Relaxed structures from a DFT study of gaseous WCl5(C2H4); name: pentachloro(ethylene)tungsten

They can include metastable forms and fragments. An ion may have rearranged or come apart. Learned potentials proposed many of the starting structures.

The neutral form of WCl5(C2H4) (2 C, 5 Cl, 4 H and 1 W atoms, doublet), relaxed in ωB97X-D3(BJ):
12
pbc="F F F"
W -0.424 0.141 -1.118
Cl 1.629 0.964 -1.81
Cl -1.214 0.403 -3.197
Cl -2.488 -0.679 -0.455
Cl -0.929 2.159 -0.211
Cl 0.386 -1.976 -1.233
C 1.096 0.072 1.119
C -0.099 -0.404 1.511
H 1.339 1.124 1.2
H 1.883 -0.589 0.778
H -0.861 0.248 1.919
H -0.318 -1.464 1.497

The cation of WCl5(C2H4) (2 C, 5 Cl, 4 H and 1 W atoms, charge +1, singlet), relaxed in ωB97X-D3(BJ):
12
pbc="F F F"
W -0.458 0.154 -1.212
Cl 1.591 0.938 -1.695
Cl -1.221 0.405 -3.238
Cl -2.382 -0.671 -0.397
Cl -0.962 2.136 -0.304
Cl 0.353 -1.93 -1.316
C 1.097 0.072 1.133
C -0.096 -0.408 1.523
H 1.34 1.124 1.229
H 1.891 -0.591 0.807
H -0.853 0.243 1.946
H -0.301 -1.472 1.524

The anion of WCl5(C2H4) (2 C, 5 Cl, 4 H and 1 W atoms, charge -1, triplet), relaxed in ωB97X-D3(BJ):
12
pbc="F F F"
W -0.363 0.126 -1.002
Cl 1.799 0.735 -1.746
Cl -1.157 0.403 -3.188
Cl -2.547 -0.477 -0.323
Cl -0.779 2.36 -0.369
Cl 0.181 -2.152 -1.282
C -0.148 -0.333 1.502
C 1.09 0.007 1.095
H -0.47 -1.367 1.522
H -0.84 0.41 1.88
H 1.802 -0.744 0.776
H 1.433 1.033 1.135

The neutral form of WCl4(C2H4) (2 C, 4 Cl, 4 H and 1 W atoms, singlet), relaxed in ωB97X-D3(BJ):
11
pbc="F F F"
W -0.574 -0.348 -0.691
Cl -2.483 0.998 -0.437
Cl 0.778 -2.032 -1.619
Cl -1.755 -1.995 0.27
Cl -0.121 0.856 -2.529
C 1.115 -0.103 0.547
C 0.1 0.84 0.915
H 1.291 -0.99 1.148
H 1.981 0.21 -0.028
H 0.179 1.883 0.623
H -0.51 0.682 1.8

The cation of WCl4(C2H4) (2 C, 4 Cl, 4 H and 1 W atoms, charge +1, doublet), relaxed in ωB97X-D3(BJ):
11
pbc="F F F"
W -0.077 1.167 0.569
Cl -1.471 1.842 -0.997
Cl 2.022 1.314 -0.082
Cl -1.101 0.015 2.144
Cl -0.09 3.083 1.67
C -0.315 -0.96 -0.987
C 0.552 -1.439 -0.074
H 0.032 -0.531 -1.922
H -1.384 -1.12 -0.886
H 0.21 -1.98 0.8
H 1.623 -1.391 -0.234

The anion of WCl4(C2H4) (2 C, 4 Cl, 4 H and 1 W atoms, charge -1, doublet), relaxed in ωB97X-D3(BJ):
11
pbc="F F F"
W 0.171 -0.411 0.928
Cl -1.757 0.593 1.835
Cl 2.127 -1.496 0.19
Cl 1.507 1.105 2.162
Cl -0.927 -2.508 0.996
C 0.238 0.962 -0.676
C -0.553 -0.196 -1.044
H -0.266 1.899 -0.459
H 1.231 1.08 -1.098
H -1.635 -0.104 -1.096
H -0.138 -0.923 -1.736
